Relaxed structures from a DFT study of the midpoint of the slip by 1/6[11-2] on (111) in a random fcc Ag0.75Pd0.25 alloy

They can include metastable forms and reference structures, such as a clean host or a free molecule. Learned potentials proposed many of the starting structures, and made any amorphous part.

The alloy (54 Ag and 18 Pd atoms), relaxed in r2SCAN with the slip held at 50% of its length:
72
Lattice="8.591 -4.96 0 0 9.92 0 -0.7159 0.4133 14.0912" pbc="T T T"
Ag 2.13 -1.216 1.326
Ag 5.007 -1.234 1.325
Ag 7.911 -1.243 1.284
Pd 0.728 1.248 1.309
Pd 3.581 1.226 1.337
Ag 6.409 1.24 1.299
Ag 2.183 3.669 1.299
Pd 5.009 3.71 1.334
Ag 7.829 3.755 1.331
Ag 0.724 6.204 1.305
Ag 3.579 6.196 1.357
Ag 6.428 6.195 1.351
Ag 7.869 -2.902 3.65
Ag 2.16 2.056 3.649
Ag 5.006 2.082 3.644
Ag 7.875 2.081 3.647
Ag 0.692 9.51 3.649
Ag 3.573 -0.454 3.669
Ag 6.443 -0.438 3.65
Ag 0.745 4.562 3.657
Ag 3.62 4.563 3.675
Pd 6.428 4.571 3.675
Pd 2.151 7.028 3.663
Pd 4.996 7.022 3.687
Ag 7.861 -4.537 6.018
Ag 6.407 -2.087 5.992
Ag 2.148 0.414 6.01
Ag 4.982 0.425 5.995
Ag 7.867 0.407 5.994
Ag 0.75 2.887 6.033
Pd 3.579 2.91 5.998
Ag 6.417 2.928 5.979
Ag 2.195 5.362 6.002
Pd 5.025 5.391 5.984
Ag 0.746 7.838 5.978
Pd 3.579 7.837 5.978
Pd 6.452 -3.722 8.32
Ag 7.881 -1.282 8.341
Ag 2.153 -1.233 8.327
Ag 5.007 -1.247 8.323
Ag 3.538 1.288 8.337
Ag 6.434 1.256 8.336
Ag 7.897 3.75 8.345
Ag 4.989 3.753 8.308
Ag 0.725 6.166 8.332
Ag 3.6 6.185 8.31
Pd 0.722 1.238 8.357
Pd 2.138 3.711 8.363
Ag 5.024 7.001 10.649
Ag 7.908 -2.929 10.655
Pd 0.738 -0.412 10.66
Ag 3.564 -0.38 10.684
Ag 6.439 -0.4 10.694
Pd 2.13 2.075 10.665
Ag 4.966 2.087 10.687
Ag 7.89 2.072 10.673
Ag 0.737 4.515 10.689
Pd 3.568 4.534 10.658
Ag 6.441 4.545 10.656
Ag 2.166 7.023 10.66
Ag 7.89 -4.54 13.009
Ag 3.601 -2.054 13.009
Ag 6.469 -2.058 13.005
Pd 5.026 0.401 13.009
Pd 7.884 0.418 12.994
Ag 2.14 0.453 13.007
Pd 0.694 2.896 13.004
Ag 3.54 2.889 13.027
Ag 6.443 2.86 13.01
Ag 4.994 5.348 13.015
Ag 2.135 5.364 13.008
Ag 0.722 7.862 12.986

The alloy (54 Ag and 18 Pd atoms), relaxed in r2SCAN with the slip held at 50% of its length:
72
Lattice="8.591 -4.96 0 0 9.92 0 0 -0.8267 14.0919" pbc="T T T"
Ag 2.852 -1.598 1.245
Ag 5.711 -1.62 1.232
Pd 1.43 0.837 1.218
Pd 4.302 0.828 1.195
Ag 7.144 0.825 1.205
Ag 0.028 3.294 1.204
Ag 2.888 3.251 1.235
Pd 5.725 3.285 1.249
Ag 1.447 5.785 1.249
Ag 7.132 -4.147 1.279
Ag 8.563 3.324 1.266
Ag 4.296 5.767 1.308
Ag 7.153 -1.687 3.627
Ag 0.012 0.817 3.64
Ag 2.886 0.833 3.602
Ag 8.576 0.847 3.633
Ag 5.714 0.855 3.604
Ag 1.448 3.322 3.64
Ag 4.29 -1.723 3.659
Ag 4.334 3.341 3.651
Pd 7.15 3.353 3.652
Pd 2.859 5.778 3.677
Pd 5.718 5.773 3.695
Ag 1.419 8.253 3.652
Ag 7.125 -3.327 5.984
Ag 2.866 -0.821 5.989
Ag 5.7 -0.812 5.97
Ag 8.584 -0.834 5.976
Ag 1.471 1.645 6.016
Pd 4.296 1.668 5.973
Ag 7.129 1.692 5.955
Ag 2.91 4.117 5.995
Pd 5.74 4.149 5.976
Ag 8.576 4.143 6.011
Ag 1.456 6.596 5.978
Pd 4.293 6.598 5.985
Ag 5.724 -2.484 8.311
Pd 1.438 -0.003 8.343
Ag 4.257 0.047 8.312
Ag 7.153 0.016 8.313
Ag 0.009 2.437 8.327
Pd 2.856 2.469 8.348
Ag 5.704 2.513 8.29
Ag 1.44 4.925 8.324
Ag 4.315 4.946 8.303
Pd 7.167 4.959 8.314
Ag 2.865 7.449 8.319
Ag 0.019 7.469 8.336
Ag 0.032 0.791 10.644
Pd 2.848 0.834 10.641
Pd 4.283 3.299 10.645
Ag 7.155 3.306 10.647
Ag 5.737 5.762 10.642
Ag 4.282 -1.622 10.666
Ag 7.159 -1.64 10.678
Ag 5.693 0.844 10.656
Ag 1.452 3.275 10.679
Ag 0.013 5.792 10.67
Ag 2.879 5.784 10.654
Pd 1.45 8.266 10.653
Ag 7.181 -3.285 12.99
Ag 2.86 -0.793 12.978
Pd 5.735 -0.834 12.985
Ag 4.283 1.639 12.975
Ag 7.148 1.631 13.003
Pd 1.428 1.655 12.984
Pd 0.005 4.133 12.991
Ag 2.848 4.116 12.998
Ag 5.708 4.111 13.009
Ag 1.426 6.618 12.989
Ag 4.308 6.62 13.003
Ag 0.014 9.108 13.001

The alloy (54 Ag and 18 Pd atoms), relaxed in r2SCAN with the slip held at 50% of its length:
72
Lattice="8.591 -4.96 0 0 9.92 0 0.7159 0.4133 14.0895" pbc="T T T"
Ag 8.627 -1.665 1.194
Ag 5.72 -1.648 1.238
Pd 1.439 0.837 1.21
Pd 4.304 0.815 1.218
Ag 7.137 0.819 1.199
Ag 2.891 3.263 1.21
Pd 5.717 3.297 1.222
Ag 8.554 3.334 1.239
Ag 1.435 5.798 1.223
Ag 2.85 8.301 1.24
Ag 4.297 5.786 1.266
Ag 7.138 5.774 1.251
Ag 2.862 1.636 3.539
Ag 5.725 1.682 3.541
Ag 8.568 -3.334 3.552
Ag 4.3 -0.85 3.583
Ag 7.16 -0.846 3.561
Ag 8.594 1.665 3.559
Ag 1.461 4.138 3.565
Pd 7.132 4.147 3.563
Ag 4.337 4.156 3.577
Pd 2.874 6.615 3.564
Pd 5.73 6.621 3.6
Ag 1.405 9.094 3.56
Ag 7.847 2.928 5.947
Pd 6.446 5.385 5.939
Ag 2.164 7.841 5.95
Pd 5.001 -2.081 5.965
Ag 7.835 -2.095 5.966
Ag 0.706 0.433 6.002
Ag 3.581 0.418 5.982
Ag 6.411 0.417 5.96
Ag 2.2 2.889 6.008
Pd 5.028 2.908 5.975
Ag 0.714 5.367 5.962
Ag 3.622 5.366 5.966
Pd 7.878 -3.722 8.297
Ag 3.578 -1.231 8.306
Ag 6.436 -1.247 8.297
Pd 2.156 1.24 8.335
Ag 4.973 1.286 8.307
Ag 7.87 1.253 8.303
Ag 0.723 3.678 8.311
Pd 3.574 3.711 8.339
Ag 6.424 3.756 8.28
Ag 2.157 6.165 8.305
Ag 5.031 6.183 8.283
Ag 0.736 8.711 8.323
Ag 6.453 -2.919 10.624
Pd 2.168 -0.412 10.643
Ag 0.747 2.033 10.629
Pd 3.563 2.074 10.634
Ag 6.408 2.083 10.646
Pd 4.999 4.536 10.63
Ag 7.874 4.546 10.631
Ag 3.596 7.023 10.635
Ag 4.998 -0.38 10.659
Ag 7.872 -0.4 10.668
Ag 2.165 4.515 10.661
Ag 0.73 7.031 10.655
Ag 5.025 -2.054 12.985
Ag 7.896 -2.044 12.976
Ag 0.731 0.432 12.984
Ag 3.578 0.447 12.98
Pd 6.449 0.403 12.988
Pd 2.142 2.895 12.969
Ag 4.999 2.872 12.968
Ag 7.864 2.868 12.988
Pd 0.719 5.373 12.98
Ag 3.562 5.355 12.974
Ag 6.425 5.35 12.983
Ag 2.143 7.861 12.97

The alloy (54 Ag and 18 Pd atoms), relaxed in r2SCAN with the slip held at 50% of its length:
72
Lattice="8.591 -4.96 0 0 9.92 0 -0.7159 0.4133 14.0932" pbc="T T T"
Ag 2.845 -1.624 1.22
Ag 5.722 -1.649 1.213
Pd 1.442 0.837 1.203
Pd 4.304 0.813 1.201
Ag 7.138 0.821 1.178
Ag 0.039 3.295 1.177
Ag 2.892 3.26 1.198
Pd 5.719 3.302 1.211
Ag 1.431 5.797 1.212
Ag 4.293 5.784 1.249
Ag 7.143 5.779 1.246
Ag -0.04 8.296 1.231
Ag 4.291 -0.864 3.545
Ag 7.165 -0.85 3.535
Ag -0.005 1.644 3.544
Ag 2.872 1.641 3.536
Ag 5.723 1.67 3.508
Pd 2.871 6.613 3.548
Ag 1.404 9.096 3.547
Ag 1.461 4.145 3.556
Ag 4.331 4.153 3.563
Pd 7.139 4.157 3.561
Ag -0.003 6.628 3.551
Pd 5.716 6.61 3.572
Ag 7.115 -2.493 5.886
Ag -0.029 0.018 5.919
Ag 2.881 -0.008 5.89
Ag 5.711 0.014 5.862
Pd 4.302 2.481 5.862
Ag 7.128 2.526 5.873
Ag 2.898 4.94 5.906
Ag 0.001 4.957 5.892
Pd 5.724 4.978 5.874
Ag 1.479 7.426 5.875
Pd 4.304 7.421 5.856
Ag 1.449 2.475 5.951
Pd 6.46 -3.728 8.271
Ag 5.016 -1.26 8.26
Ag 7.897 -1.285 8.294
Ag 2.128 -1.221 8.304
Pd 0.729 1.238 8.332
Ag 6.43 1.248 8.279
Ag 3.538 1.287 8.277
Pd 2.14 3.721 8.343
Ag 4.996 3.744 8.251
Ag 7.878 3.753 8.319
Ag 0.723 6.177 8.298
Ag 3.602 6.188 8.275
Ag 7.908 -2.928 10.618
Pd 0.733 -0.413 10.642
Ag 3.567 -0.38 10.638
Ag 6.439 -0.398 10.647
Pd 2.136 2.072 10.631
Ag 4.974 2.082 10.628
Ag 7.884 2.069 10.642
Pd 3.571 4.536 10.625
Ag 6.437 4.548 10.621
Ag 2.164 7.022 10.629
Ag 5.026 7.005 10.605
Ag 0.733 4.515 10.656
Ag 7.89 -4.528 12.977
Ag 3.592 -2.054 12.967
Ag 6.466 -2.043 12.96
Ag 2.147 0.444 12.97
Pd 5.017 0.402 12.97
Pd 7.877 0.412 12.966
Pd 0.713 2.893 12.961
Ag 3.571 2.873 12.959
Ag 6.43 2.869 12.975
Ag 2.13 5.355 12.967
Ag 4.996 5.356 12.974
Ag 0.707 7.859 12.961

The alloy (54 Ag and 18 Pd atoms), relaxed in r2SCAN with the slip held at 50% of its length:
72
Lattice="8.591 -4.96 0 0 9.92 0 0 -0.8267 14.0912" pbc="T T T"
Ag 7.141 -4.142 1.23
Ag 5.72 -1.652 1.207
Ag 2.848 -1.623 1.207
Pd 1.441 0.841 1.188
Pd 4.304 0.815 1.194
Ag 7.138 0.82 1.172
Ag 0.035 3.295 1.165
Ag 2.891 3.262 1.185
Pd 5.72 3.298 1.202
Ag 8.555 3.338 1.212
Ag 1.434 5.798 1.193
Ag 4.292 5.782 1.237
Ag 8.584 -3.316 3.526
Ag 4.291 -0.861 3.544
Ag 7.158 -0.851 3.532
Ag 1.411 -0.823 3.528
Ag 2.878 1.641 3.525
Ag 5.721 1.667 3.507
Ag 8.589 1.668 3.531
Ag 1.457 4.149 3.536
Ag 4.334 4.149 3.55
Pd 7.142 4.154 3.542
Pd 2.87 6.616 3.539
Pd 5.713 -3.311 3.563
Pd 4.295 -2.487 5.85
Ag 8.574 -4.956 5.886
Ag 7.122 -2.503 5.874
Ag 2.869 0 5.891
Ag 5.699 0.014 5.878
Ag 8.584 -0.008 5.879
Ag 1.465 2.472 5.904
Pd 4.296 2.496 5.867
Ag 7.13 2.513 5.853
Ag 2.908 4.95 5.873
Pd 5.739 4.976 5.851
Ag 1.465 7.428 5.859
Pd 7.168 -4.152 8.194
Ag 5.726 -1.668 8.21
Ag 2.869 -1.641 8.225
Pd 1.436 0.819 8.214
Ag 7.153 0.841 8.217
Ag 4.256 0.886 8.227
Ag 0.01 3.248 8.228
Pd 2.854 3.307 8.226
Ag 5.701 3.342 8.187
Ag 1.436 5.764 8.211
Ag 4.316 5.786 8.165
Ag 0.02 8.29 8.226
Ag 4.273 -1.622 10.641
Ag 7.15 -1.635 10.642
Ag 0.03 0.817 10.581
Pd 2.848 0.833 10.617
Ag 5.689 0.833 10.631
Ag 1.458 3.278 10.626
Pd 4.3 3.297 10.604
Ag 7.158 3.301 10.61
Ag 0.011 5.785 10.633
Ag 2.885 5.771 10.593
Ag 5.737 5.769 10.584
Pd 1.442 8.264 10.625
Ag 7.178 -3.285 12.945
Ag 4.286 1.634 12.949
Pd 1.426 1.657 12.943
Ag 2.847 4.114 12.944
Ag 1.427 6.619 12.941
Ag 2.861 -0.791 12.96
Pd 5.73 -0.84 12.969
Ag 7.15 1.627 12.966
Pd 0.003 4.128 12.958
Ag 5.712 4.114 12.962
Ag 4.306 6.621 12.954
Ag 0.017 9.12 12.955

The alloy (54 Ag and 18 Pd atoms), relaxed in r2SCAN with the slip held at 50% of its length:
72
Lattice="8.591 -4.96 0 0 9.92 0 0.7159 0.4133 14.0904" pbc="T T T"
Ag 5.717 -1.652 1.187
Ag 8.63 -1.665 1.157
Pd 1.445 0.84 1.185
Pd 4.303 0.814 1.189
Ag 7.133 0.82 1.156
Ag 2.891 3.265 1.177
Pd 5.722 3.301 1.201
Ag 8.555 3.34 1.195
Ag 1.431 5.796 1.174
Ag 4.289 5.783 1.222
Ag 7.147 5.779 1.221
Ag 2.844 8.292 1.187
Ag 8.585 -3.316 3.517
Ag 4.287 -0.866 3.527
Ag 7.157 -0.851 3.511
Ag 2.879 1.644 3.515
Ag 5.721 1.668 3.496
Ag 8.587 1.668 3.512
Ag 1.459 4.149 3.527
Ag 4.336 4.152 3.543
Pd 7.145 4.156 3.537
Pd 2.867 6.613 3.525
Pd 5.714 6.61 3.548
Ag 1.409 9.097 3.514
Ag 7.131 2.513 5.841
Pd 5.742 4.978 5.846
Ag 1.46 7.423 5.842
Pd 4.294 7.427 5.838
Ag 7.123 -2.501 5.854
Ag 2.864 0.002 5.871
Ag 5.698 0.013 5.855
Ag 8.582 -0.007 5.859
Ag 1.466 2.473 5.897
Pd 4.298 2.497 5.859
Ag 2.91 4.949 5.869
Ag 8.577 4.968 5.883
Ag 5.725 -1.66 8.183
Ag 8.601 -1.694 8.207
Pd 1.44 0.824 8.215
Ag 7.154 0.844 8.202
Ag 4.257 0.876 8.197
Pd 2.852 3.295 8.223
Ag 5.705 3.339 8.17
Ag 8.61 3.335 8.211
Ag 1.438 5.752 8.201
Ag 4.315 5.772 8.172
Pd 7.166 5.785 8.181
Ag 2.865 8.273 8.185
Ag 8.614 -3.34 10.511
Ag 4.269 -0.797 10.537
Pd 2.846 1.658 10.53
Ag 5.699 1.661 10.549
Pd 4.282 4.11 10.514
Ag 7.149 4.132 10.521
Ag 2.879 6.613 10.518
Ag 5.733 6.584 10.514
Pd 1.445 9.104 10.52
Ag 7.161 -0.814 10.556
Ag 8.614 1.664 10.564
Ag 1.472 4.115 10.57
Ag 5.02 -2.06 12.928
Ag 7.907 -2.042 12.936
Ag 0.75 0.439 12.934
Ag 3.585 0.447 12.949
Pd 6.439 0.405 12.948
Pd 2.157 2.889 12.935
Ag 5.009 2.883 12.946
Ag 7.858 2.881 12.95
Ag 3.548 5.342 12.914
Pd 0.703 5.364 12.943
Ag 2.121 7.847 12.909
Ag 6.439 5.364 12.964

The alloy (54 Ag and 18 Pd atoms), relaxed in r2SCAN with the slip held at 50% of its length:
72
Lattice="8.5911 -4.96 0 0 9.9201 0 -0.7159 0.4133 14.0914" pbc="T T T"
Ag 6.452 -3.713 1.287
Ag 7.852 -1.274 1.295
Ag 2.184 -1.201 1.347
Pd 4.992 -1.239 1.344
Pd 0.73 1.234 1.313
Pd 3.599 1.227 1.341
Ag 2.144 3.657 1.291
Ag 5.004 3.69 1.307
Ag 7.901 3.728 1.33
Ag 0.699 6.195 1.335
Ag 3.574 6.199 1.317
Ag 6.415 1.245 1.353
Ag 5.008 -2.87 3.639
Ag 6.417 -0.392 3.65
Ag 7.907 -2.91 3.67
Ag 0.728 -0.413 3.674
Pd 3.593 -0.403 3.659
Ag 2.188 2.042 3.656
Pd 5.005 2.069 3.669
Pd 7.86 2.058 3.658
Ag 0.71 4.532 3.66
Ag 3.593 4.516 3.666
Ag 6.461 4.531 3.661
Ag 2.133 7.028 3.669
Pd 7.888 -4.522 6.02
Ag 6.471 -2.073 5.993
Ag 3.566 -2.048 5.984
Ag 4.974 0.446 5.986
Ag 7.877 0.404 5.977
Ag 2.131 0.454 6.015
Pd 0.735 2.884 5.997
Pd 3.58 2.899 6.001
Ag 6.435 2.901 5.972
Ag 2.155 5.326 6.017
Ag 5.029 5.375 5.994
Ag 0.687 7.865 5.992
Ag 7.925 -1.262 8.312
Ag 2.128 -1.186 8.347
Ag 5.001 -1.23 8.339
Ag 6.43 1.233 8.335
Pd 0.72 1.258 8.328
Pd 3.569 1.257 8.333
Pd 2.157 3.687 8.309
Ag 4.983 3.697 8.32
Ag 7.875 3.761 8.344
Ag 0.728 6.193 8.335
Ag 3.574 6.199 8.346
Ag 6.449 -3.723 8.353
Ag 2.129 2.06 10.646
Pd 5.017 -2.897 10.664
Ag 7.861 -2.925 10.675
Pd 0.703 -0.402 10.67
Ag 3.567 -0.403 10.674
Ag 6.434 -0.442 10.684
Ag 4.996 2.071 10.685
Ag 7.877 2.1 10.67
Ag 0.729 4.531 10.653
Ag 3.592 4.54 10.657
Pd 6.436 4.54 10.66
Ag 2.164 7.053 10.685
Ag 7.87 -4.521 13.002
Ag 3.63 -2.058 13.017
Pd 6.455 -2.069 12.983
Ag 7.888 0.387 13
Ag 2.132 0.464 13.027
Pd 0.7 2.891 12.99
Pd 3.551 2.887 13.016
Ag 6.419 2.902 13.009
Ag 2.156 5.339 13.004
Ag 5.019 5.372 12.965
Ag 0.731 7.876 13.015
Ag 5.005 0.416 13.057

The alloy (54 Ag and 18 Pd atoms), relaxed in r2SCAN with the slip held at 50% of its length:
72
Lattice="8.5911 -4.96 0 0 9.9201 0 0 -0.8267 14.0945" pbc="T T T"
Ag 7.163 -4.115 1.214
Pd 5.726 -1.664 1.237
Ag 8.585 -1.688 1.2
Pd 1.44 0.818 1.241
Ag 2.859 3.237 1.203
Ag 5.705 3.279 1.218
Ag 4.292 5.803 1.238
Ag 0.012 8.289 1.24
Ag 2.896 -1.61 1.254
Pd 4.308 0.811 1.264
Ag 7.143 0.804 1.297
Ag 1.42 5.785 1.264
Pd 4.304 -1.641 3.636
Ag 7.131 -1.606 3.609
Ag 2.892 0.818 3.643
Ag 1.422 3.295 3.629
Ag 4.31 3.265 3.644
Ag 7.18 3.28 3.648
Ag 5.728 5.809 3.628
Ag 0.024 0.811 3.655
Pd 5.719 0.829 3.66
Pd 8.587 0.816 3.663
Ag 2.859 5.778 3.662
Ag 1.447 8.254 3.662
Ag 7.185 -3.31 5.975
Ag 2.847 -0.782 6.001
Ag 5.692 -0.795 5.968
Pd 1.446 1.644 5.986
Pd 4.295 1.658 5.992
Ag 7.152 1.661 5.966
Ag 0.003 4.119 5.962
Ag 2.872 4.081 6.001
Ag 5.744 4.134 5.98
Ag 1.407 6.626 5.985
Ag 4.282 6.636 5.971
Pd 0.011 9.118 6.01
Ag 5.718 -2.471 8.327
Pd 1.435 0.02 8.316
Pd 4.287 0.016 8.316
Ag 7.147 -0.01 8.321
Pd 2.872 2.446 8.299
Ag 0.048 2.457 8.303
Ag 5.699 2.457 8.308
Ag 1.445 4.95 8.319
Ag 4.291 4.958 8.33
Ag 7.163 4.958 8.342
Ag 0 7.482 8.332
Ag 2.845 7.496 8.333
Ag 2.845 0.82 10.632
Ag 1.443 3.292 10.646
Ag 4.307 3.302 10.646
Pd 7.151 3.3 10.648
Ag 8.574 -4.164 10.667
Ag 7.15 -1.682 10.677
Ag 4.283 -1.642 10.66
Ag 5.716 0.828 10.667
Ag 0.004 5.819 10.653
Ag 2.881 5.81 10.667
Pd 5.732 5.783 10.658
Pd 1.421 8.279 10.656
Pd 7.149 -3.3 12.983
Ag 2.857 -0.772 13.011
Ag 5.719 -0.821 13.05
Ag 8.589 -0.848 12.996
Pd 4.286 1.645 12.985
Pd 1.414 1.652 12.978
Ag 7.149 1.658 12.988
Ag 2.863 4.094 13.001
Ag 5.736 4.132 12.954
Ag 1.453 6.63 12.992
Ag 4.333 6.618 12.996
Ag 0.008 9.12 12.982

The alloy (54 Ag and 18 Pd atoms), relaxed in r2SCAN with the slip held at 50% of its length:
72
Lattice="8.5911 -4.96 0 0 9.9201 0 0.7159 0.4133 14.0896" pbc="T T T"
Pd 5.733 -1.651 1.224
Ag 8.577 -1.688 1.197
Pd 1.433 0.815 1.229
Pd 4.309 0.815 1.249
Ag 2.847 3.241 1.191
Ag 5.693 3.271 1.209
Ag 8.611 3.317 1.232
Ag 1.428 5.79 1.244
Ag 4.295 5.784 1.225
Ag 7.159 5.795 1.199
Ag 7.144 0.83 1.259
Ag 2.91 8.31 1.252
Ag 7.143 4.095 3.542
Ag 5.728 6.641 3.535
Ag 8.617 -3.335 3.575
Pd 4.325 -0.808 3.557
Ag 7.146 -0.805 3.558
Ag 2.895 1.629 3.556
Pd 8.584 1.646 3.558
Pd 5.722 1.656 3.569
Ag 1.435 4.12 3.566
Ag 4.297 4.104 3.58
Ag 2.862 6.627 3.59
Ag 1.44 9.095 3.588
Ag 4.989 -2.061 5.949
Ag 7.876 2.908 5.946
Ag 0.71 5.37 5.946
Ag 6.462 5.37 5.95
Ag 7.898 -2.071 5.966
Pd 0.736 0.442 6.007
Ag 6.408 0.446 5.959
Ag 3.566 0.452 5.974
Pd 2.16 2.885 5.972
Pd 5.009 2.893 5.971
Ag 3.579 5.321 5.993
Ag 2.135 7.875 5.986
Ag 7.878 -3.722 8.326
Ag 3.564 -1.181 8.322
Ag 6.431 -1.233 8.312
Ag 7.862 1.232 8.309
Pd 2.155 1.26 8.305
Pd 5.001 1.258 8.304
Ag 0.762 3.698 8.289
Pd 3.587 3.685 8.285
Ag 6.414 3.698 8.287
Ag 2.158 6.189 8.31
Ag 5.009 6.196 8.315
Ag 0.717 8.723 8.324
Pd 6.448 -2.896 10.646
Pd 2.137 -0.401 10.646
Ag 4.999 -0.4 10.648
Ag 3.56 2.06 10.62
Ag 6.431 2.07 10.649
Ag 2.158 4.53 10.632
Ag 5.023 4.541 10.628
Pd 7.867 4.541 10.631
Ag 0.721 7.059 10.641
Ag 7.865 -0.444 10.663
Ag 0.698 2.036 10.652
Ag 3.598 7.05 10.652
Ag 6.452 5.37 12.937
Ag 5.051 -2.064 12.986
Pd 7.864 -2.062 12.972
Ag 0.724 0.437 12.969
Ag 6.434 0.422 13.029
Ag 3.573 0.467 13.003
Pd 2.126 2.892 12.965
Pd 5 2.885 12.971
Ag 7.865 2.904 12.968
Ag 3.579 5.333 12.982
Ag 0.715 5.351 12.981
Ag 2.172 7.872 12.98

The alloy (54 Ag and 18 Pd atoms), relaxed in r2SCAN with the slip held at 50% of its length:
72
Lattice="8.5911 -4.96 0 0 9.9201 0 -0.7159 0.4133 14.0901" pbc="T T T"
Ag 7.16 -4.124 1.195
Pd 5.73 -1.652 1.209
Ag 2.907 -1.612 1.225
Pd 1.436 0.818 1.221
Pd 4.306 0.817 1.24
Ag 7.142 0.829 1.243
Ag 2.849 3.243 1.18
Ag -0.014 3.271 1.184
Ag 5.701 3.274 1.204
Ag 1.424 5.786 1.229
Ag 4.297 5.784 1.208
Ag 0.018 8.276 1.219
Ag 5.724 -3.279 3.528
Pd 4.312 -0.818 3.532
Ag 7.137 -0.808 3.534
Pd -0.014 6.604 3.547
Ag 1.444 -0.83 3.559
Ag 0.033 1.637 3.567
Ag 2.899 1.632 3.552
Pd 5.721 1.655 3.551
Ag 1.428 4.117 3.554
Ag 4.305 4.106 3.56
Ag 7.174 4.114 3.551
Ag 2.85 6.617 3.558
Ag 4.291 -2.458 5.869
Ag 7.199 -2.498 5.892
Pd 0.008 0.019 5.905
Ag 2.846 0.042 5.901
Ag 5.692 0.027 5.858
Pd 1.444 2.473 5.911
Pd 4.29 2.486 5.89
Ag 7.145 2.486 5.866
Ag 0.009 4.949 5.87
Ag 2.866 4.925 5.915
Ag 5.744 4.96 5.889
Ag 1.403 7.46 5.884
Ag 6.449 -3.718 8.321
Ag 7.921 -1.263 8.286
Ag 2.116 -1.186 8.3
Ag 4.995 -1.23 8.3
Ag 6.419 1.233 8.285
Pd 0.733 1.256 8.276
Pd 3.563 1.263 8.287
Pd 2.16 3.69 8.286
Ag 4.994 3.699 8.28
Ag 7.881 3.756 8.293
Ag 0.728 6.182 8.289
Ag 3.579 6.199 8.303
Pd 5.017 -2.896 10.636
Ag 7.862 -2.924 10.643
Pd 0.702 -0.399 10.631
Ag 3.563 -0.402 10.63
Ag 6.43 -0.443 10.65
Ag 2.127 2.06 10.611
Ag 4.998 2.068 10.637
Ag 7.877 2.097 10.621
Ag 0.728 4.531 10.621
Ag 3.596 4.542 10.622
Pd 6.44 4.541 10.62
Ag 2.164 7.049 10.634
Ag 5.024 5.37 12.928
Ag 7.885 -4.522 12.961
Ag 3.618 -2.064 12.967
Pd 6.432 -2.063 12.963
Ag 4.999 0.421 13.015
Ag 7.872 0.389 12.965
Ag 2.141 0.468 12.989
Pd 0.695 2.893 12.956
Pd 3.572 2.887 12.962
Ag 6.433 2.903 12.954
Ag 2.147 5.334 12.969
Ag 0.738 7.871 12.959

The alloy (54 Ag and 18 Pd atoms), relaxed in r2SCAN with the slip held at 50% of its length:
72
Lattice="8.5911 -4.96 0 0 9.9201 0 0 -0.8267 14.094" pbc="T T T"
Ag 7.157 -4.123 1.179
Pd 5.73 -1.65 1.195
Ag 8.577 -1.689 1.166
Ag 2.907 -1.612 1.216
Pd 1.434 0.819 1.208
Pd 4.309 0.816 1.227
Ag 7.145 0.83 1.225
Ag 2.85 3.24 1.163
Ag 5.702 3.274 1.188
Ag 1.424 5.786 1.211
Ag 4.295 5.782 1.194
Ag 0.017 8.277 1.206
Ag 5.72 -3.279 3.513
Ag 1.444 -0.831 3.549
Pd 4.312 -0.82 3.524
Ag 7.135 -0.806 3.518
Ag 2.903 1.629 3.537
Pd 8.579 1.646 3.533
Pd 5.725 1.655 3.538
Ag 1.427 4.119 3.535
Ag 4.306 4.104 3.545
Ag 7.173 4.117 3.537
Ag 2.849 6.615 3.548
Ag 0.029 1.638 3.551
Ag 7.153 2.492 5.847
Ag 4.282 -2.463 5.866
Ag 7.186 -2.488 5.869
Pd 0.01 0.022 5.892
Ag 2.847 0.037 5.889
Ag 5.692 0.035 5.85
Pd 1.449 2.469 5.872
Pd 4.295 2.485 5.875
Ag 2.871 4.914 5.898
Ag 0.004 4.954 5.85
Ag 5.742 4.962 5.872
Ag 1.405 7.452 5.876
Ag 7.163 -4.144 8.234
Ag 2.848 -1.595 8.238
Ag 5.717 -1.627 8.21
Pd 4.279 0.841 8.198
Ag 7.149 0.832 8.203
Pd 1.425 0.851 8.195
Ag 0.038 3.292 8.184
Pd 2.867 3.268 8.183
Ag 5.703 3.277 8.2
Ag 1.452 5.779 8.222
Ag 4.3 5.77 8.239
Ag 0.009 8.297 8.234
Ag 8.584 -4.162 10.624
Ag 4.28 -1.659 10.633
Ag 7.145 -1.686 10.626
Ag 2.847 0.829 10.593
Ag 5.709 0.842 10.61
Ag 8.588 0.861 10.613
Ag 1.439 3.292 10.587
Ag 4.305 3.313 10.59
Pd 7.16 3.313 10.601
Ag 2.876 5.793 10.638
Pd 5.736 5.784 10.633
Pd 1.427 8.265 10.642
Ag 8.589 -0.853 12.947
Pd 4.291 1.647 12.949
Pd 1.411 1.653 12.941
Ag 7.15 1.666 12.938
Ag 5.737 4.128 12.914
Pd 7.147 -3.302 12.953
Ag 2.859 -0.768 12.984
Ag 5.719 -0.816 13
Ag 2.862 4.085 12.955
Ag 1.453 6.63 12.96
Ag 4.332 6.615 12.966
Ag 0.007 9.123 12.952
